Relaxed structures from a DFT study of the 180° domain wall on (10-10) in wurtzite Zn0.750Mg0.250O

They can include metastable forms and reference structures, such as a clean host or a free molecule. Learned potentials proposed many of the starting structures, and made any amorphous part.

The alloy with the wall at one place (27 Mg, 108 O and 81 Zn atoms), relaxed in r2SCAN+rVV10:
216
Lattice="10.3401 0 0 0 9.7039 0 0.0021 1.6242 25.3345" pbc="T T T"
O 2.915 2.33 0.988
Zn 4.945 2.331 0.991
O 8.09 2.334 0.978
Zn 10.118 2.335 1.001
O 2.921 5.575 0.977
Zn 4.951 5.571 0.994
O 8.095 5.572 0.971
Zn 10.127 5.568 1.009
O 2.886 8.813 0.977
Zn 4.921 8.806 0.997
O 8.125 8.809 0.986
Mg 10.115 8.795 0.987
O 0.355 0.708 1.908
Mg 2.318 0.723 1.903
O 5.532 0.713 1.909
Mg 7.497 0.712 1.873
O 0.366 3.95 1.916
Zn 2.35 3.964 1.895
O 5.532 3.952 1.911
Zn 7.518 3.962 1.894
O 0.36 7.188 1.914
Zn 2.34 7.178 1.906
O 5.529 7.191 1.907
Zn 7.511 7.189 1.884
O 2.947 0.738 3.759
Mg 4.908 0.716 3.767
O 8.072 0.742 3.755
Zn 10.05 0.733 3.774
O 2.935 3.949 3.778
Zn 4.907 3.957 3.785
O 8.104 3.95 3.777
Zn 10.077 3.954 3.783
O 2.94 7.201 3.782
Zn 4.917 7.194 3.783
O 8.114 7.195 3.767
Zn 10.09 7.187 3.784
O 0.353 2.336 4.721
Mg 2.321 2.334 4.699
O 5.52 2.327 4.703
Mg 7.488 2.348 4.716
O 0.358 5.571 4.714
Zn 2.338 5.572 4.702
O 5.528 5.574 4.709
Zn 7.506 5.579 4.695
O 0.345 8.818 4.711
Zn 2.328 8.835 4.707
O 5.52 8.818 4.7
Zn 7.5 8.812 4.691
O 2.916 2.334 6.566
Zn 4.898 2.334 6.574
O 8.126 2.342 6.563
Mg 10.088 2.339 6.585
O 2.936 5.58 6.578
Zn 4.911 5.565 6.579
O 8.108 5.571 6.571
Zn 10.084 5.58 6.586
O 2.966 8.805 6.571
Mg 4.935 8.811 6.561
O 8.083 8.809 6.576
Zn 10.062 8.801 6.583
O 0.349 0.72 7.504
Zn 2.326 0.706 7.511
O 5.51 0.717 7.512
Zn 7.487 0.747 7.507
O 5.524 3.949 7.508
Zn 7.5 3.947 7.505
O 0.354 3.954 7.508
Zn 2.335 3.957 7.51
O 0.371 7.195 7.509
Mg 2.336 7.204 7.498
O 5.505 7.195 7.507
Zn 7.484 7.176 7.512
O 2.952 0.714 9.377
Mg 4.917 0.725 9.378
O 8.095 0.72 9.377
Zn 10.078 0.727 9.367
O 2.938 3.965 9.38
Zn 4.913 3.954 9.377
O 8.112 3.958 9.373
Zn 10.091 3.965 9.376
O 2.927 7.184 9.366
Zn 4.905 7.205 9.386
O 8.103 7.191 9.377
Zn 10.075 7.176 9.371
O 0.345 2.34 10.314
Zn 2.322 2.336 10.289
O 5.523 2.336 10.305
Zn 7.497 2.347 10.312
O 0.38 5.574 10.312
Mg 2.346 5.578 10.319
O 5.51 5.577 10.312
Zn 7.491 5.569 10.302
O 0.331 8.807 10.314
Zn 2.314 8.799 10.303
O 5.549 8.82 10.301
Mg 7.515 8.807 10.313
O 2.919 2.333 12.172
O 8.129 2.329 12.175
Mg 10.092 2.334 12.181
Zn 4.901 2.352 12.165
O 2.937 5.575 12.182
Zn 4.913 5.577 12.192
O 8.107 5.577 12.17
Zn 10.083 5.567 12.173
O 2.938 8.805 12.169
Zn 4.914 8.787 12.163
O 8.097 8.8 12.181
Zn 10.074 8.824 12.199
Zn 7.497 3.948 13.079
O 0.346 3.95 13.112
Zn 2.322 3.958 13.114
O 5.526 3.952 13.107
O 0.339 7.19 13.118
Zn 2.32 7.194 13.106
O 5.553 7.19 13.11
Mg 7.519 7.183 13.117
O 0.386 10.435 13.106
Mg 2.349 10.414 13.107
O 5.496 10.426 13.108
Zn 7.476 10.427 13.101
Mg 4.927 3.941 14.968
O 2.967 3.957 14.973
O 8.099 3.97 14.968
Zn 10.082 3.973 14.992
O 2.937 7.201 14.975
Zn 4.915 7.204 14.978
O 8.108 7.19 14.983
Zn 10.083 7.175 15.004
O 2.944 10.422 14.973
Zn 4.924 10.417 15.009
O 8.113 10.422 14.968
Zn 10.092 10.432 14.97
O 0.335 2.346 15.897
Zn 2.367 2.343 15.881
O 5.512 2.342 15.901
Zn 7.543 2.337 15.883
O 0.387 5.572 15.903
Mg 2.378 5.572 15.887
O 5.454 5.563 15.897
Zn 7.501 5.582 15.891
O 0.308 8.811 15.916
Zn 2.351 8.815 15.89
O 5.552 8.804 15.897
Mg 7.55 8.811 15.912
O 2.413 2.341 17.848
O 7.596 2.337 17.846
O 2.472 5.578 17.843
Mg 5.538 5.572 17.847
Zn 0.384 2.34 17.862
Zn 5.564 2.342 17.865
Zn 0.428 5.582 17.868
O 7.535 5.59 17.855
Zn 0.388 8.81 17.886
O 2.413 8.809 17.854
Zn 5.581 8.805 17.867
O 7.616 8.812 17.86
Zn 8.173 3.972 18.729
Zn 3.009 3.948 18.783
O 4.985 3.956 18.784
O 10.157 3.97 18.777
Zn 3.031 7.203 18.775
O 5.01 7.192 18.79
Mg 8.181 7.186 18.76
O 10.147 7.181 18.793
Zn 3.013 10.43 18.757
O 4.994 10.423 18.785
Mg 8.169 10.432 18.77
O 10.133 10.433 18.787
O 2.371 3.959 20.643
Zn 5.615 3.961 20.649
O 7.596 3.963 20.634
O 2.406 7.197 20.646
O 7.571 7.197 20.632
O 2.405 10.435 20.636
O 7.57 10.432 20.638
Mg 0.406 3.957 20.652
Mg 0.44 7.198 20.654
Mg 5.601 7.202 20.657
Zn 0.43 10.433 20.66
Zn 5.598 10.433 20.672
Zn 8.178 2.335 21.577
O 10.151 2.346 21.573
Zn 3.019 2.352 21.563
O 4.99 2.351 21.584
Zn 3.035 5.563 21.557
O 5.007 5.582 21.578
Zn 8.195 5.587 21.58
O 10.17 5.582 21.569
Zn 3.026 8.825 21.568
O 4.996 8.809 21.586
Zn 8.179 8.819 21.575
O 10.157 8.807 21.566
Zn 0.41 2.335 23.447
O 2.391 2.345 23.432
O 7.563 2.344 23.448
Zn 0.441 5.572 23.443
O 2.42 5.585 23.437
O 7.552 5.59 23.444
Zn 0.424 8.825 23.44
O 2.399 8.806 23.434
O 7.574 8.803 23.449
Zn 5.582 2.339 23.469
Mg 5.591 5.559 23.451
Zn 5.595 8.811 23.468
Zn 8.152 3.975 24.345
Zn 2.962 10.427 24.343
Zn 2.965 3.958 24.358
O 4.998 3.96 24.369
O 10.18 3.962 24.366
Mg 2.989 7.203 24.36
O 4.991 7.178 24.358
Mg 8.185 7.19 24.355
O 10.182 7.194 24.366
O 4.992 10.425 24.373
Zn 8.149 10.425 24.351
O 10.183 10.427 24.37
